Relaxed structures: Pd(001) on BaO(001) (rock salt structure)

The metal film is strained to fit the substrate, and the learned potential PET-MAD placed it. DFT then relaxed the substrate's upper half and the film's two nearest planes, with the rest of the film rigid.

The interface (15 Ba, 15 O and 40 Pd atoms), relaxed in r2SCAN+rVV10:
70
Lattice="3.9016 7.8033 0 -7.8033 3.9016 0 0 0 25.0327" pbc="T T F"
Ba -1.952 1.947 5.5
Ba -5.854 5.848 5.5
Ba -1.952 5.848 5.5
Ba 1.949 5.848 5.5
Ba -1.952 9.75 5.5
O -3.928 3.886 5.596
O -0.027 3.886 5.596
O -3.928 7.787 5.596
O -0.027 7.787 5.596
O 3.875 7.787 5.596
Ba 0 0 8.231
O -1.951 1.951 8.231
Ba -3.902 3.902 8.231
Ba 0 3.902 8.231
O -5.853 5.852 8.231
O -1.951 5.852 8.231
O 1.951 5.852 8.231
Ba -3.902 7.803 8.231
Ba 0 7.803 8.231
O -1.951 9.754 8.231
O 0 3.905 10.742
Ba -1.952 9.758 10.902
Ba -1.862 1.934 11.043
Ba -1.971 5.768 11.046
Ba -5.83 5.944 11.043
Ba 1.862 5.878 11.045
O -3.892 3.799 11.094
O -7.695 3.917 11.094
O -0.11 7.798 11.094
O -3.912 7.918 11.096
Pd -4.178 3.304 13.204
Pd -7.193 3.638 13.205
Pd -0.61 8.089 13.206
Pd -3.627 8.425 13.207
Pd 1.154 2.376 13.83
Pd -1.54 2.765 13.829
Pd 1.54 5.071 13.834
Pd -1.152 5.455 13.833
Pd -3.901 5.865 13.793
Pd 1.951 7.818 13.793
Pd -1.949 9.767 15.049
Pd -5.497 4.554 15.538
Pd -2.306 7.178 15.54
Pd 0.641 9.413 15.539
Pd -4.539 10.125 15.539
Pd -0.381 1.126 15.63
Pd -2.791 4.296 15.631
Pd 0.382 6.708 15.632
Pd -5.011 7.436 15.631
Pd 0.001 3.916 15.702
Pd 1.172 2.356 17.512
Pd -1.559 2.747 17.512
Pd -4.29 3.137 17.512
Pd -7.021 3.527 17.512
Pd 1.562 5.087 17.512
Pd -1.169 5.478 17.512
Pd -3.9 5.868 17.512
Pd 1.952 7.819 17.512
Pd -0.779 8.209 17.512
Pd -3.51 8.599 17.512
Pd -0.389 1.186 19.458
Pd -3.12 1.576 19.458
Pd 0.002 3.917 19.458
Pd -2.73 4.307 19.458
Pd -5.461 4.697 19.458
Pd 3.123 6.258 19.458
Pd 0.392 6.648 19.458
Pd -2.34 7.038 19.458
Pd -5.071 7.428 19.458
Pd -1.949 9.769 19.458

The substrate's slab alone (15 Ba and 15 O atoms), relaxed in r2SCAN+rVV10:
30
Lattice="3.9016 7.8033 0 -7.8033 3.9016 0 0 0 25.0327" pbc="T T F"
Ba -1.952 1.947 5.5
Ba -5.854 5.848 5.5
Ba -1.952 5.848 5.5
Ba 1.949 5.848 5.5
Ba -1.952 9.75 5.5
O -3.928 3.886 5.596
O -0.027 3.886 5.596
O -3.928 7.787 5.596
O -0.027 7.787 5.596
O 3.875 7.787 5.596
Ba 0 0 8.231
O -1.951 1.951 8.231
Ba -3.902 3.902 8.231
Ba 0 3.902 8.231
O -5.853 5.852 8.231
O -1.951 5.852 8.231
O 1.951 5.852 8.231
Ba -3.902 7.803 8.231
Ba 0 7.803 8.231
O -1.951 9.754 8.231
O -7.78 3.908 10.861
O -3.879 3.908 10.861
O 0.023 3.908 10.861
O -3.879 7.81 10.861
O 0.023 7.81 10.861
Ba -1.954 1.951 10.954
Ba -5.855 5.853 10.954
Ba -1.954 5.853 10.954
Ba 1.948 5.853 10.954
Ba -1.954 9.755 10.954

The strained film alone (40 Pd atoms), relaxed in r2SCAN+rVV10:
40
Lattice="3.9016 7.8033 0 -7.8033 3.9016 0 0 0 25.0327" pbc="T T F"
Pd 1.065 2.817 13.235
Pd -1.666 3.207 13.235
Pd -4.397 3.597 13.235
Pd -7.129 3.987 13.235
Pd 1.455 5.548 13.235
Pd -1.276 5.938 13.235
Pd -4.007 6.328 13.235
Pd 1.845 8.279 13.235
Pd -0.886 8.669 13.235
Pd -3.617 9.059 13.235
Pd -0.495 1.647 15.151
Pd -3.226 2.037 15.151
Pd -0.105 4.378 15.151
Pd -2.836 4.768 15.151
Pd -5.567 5.158 15.151
Pd 3.017 6.719 15.151
Pd 0.285 7.109 15.151
Pd -2.446 7.499 15.151
Pd -5.177 7.889 15.151
Pd -2.056 10.23 15.151
Pd 1.067 2.818 17.072
Pd -1.664 3.208 17.072
Pd -4.395 3.599 17.072
Pd -7.126 3.989 17.072
Pd 1.457 5.549 17.072
Pd -1.274 5.94 17.072
Pd -4.005 6.33 17.072
Pd 1.847 8.281 17.072
Pd -0.884 8.671 17.072
Pd -3.615 9.061 17.072
Pd -0.494 1.648 19.018
Pd -3.225 2.038 19.018
Pd -0.103 4.379 19.018
Pd -2.835 4.769 19.018
Pd -5.566 5.159 19.018
Pd 3.018 6.72 19.018
Pd 0.287 7.11 19.018
Pd -2.444 7.5 19.018
Pd -5.176 7.89 19.018
Pd -2.054 10.231 19.018
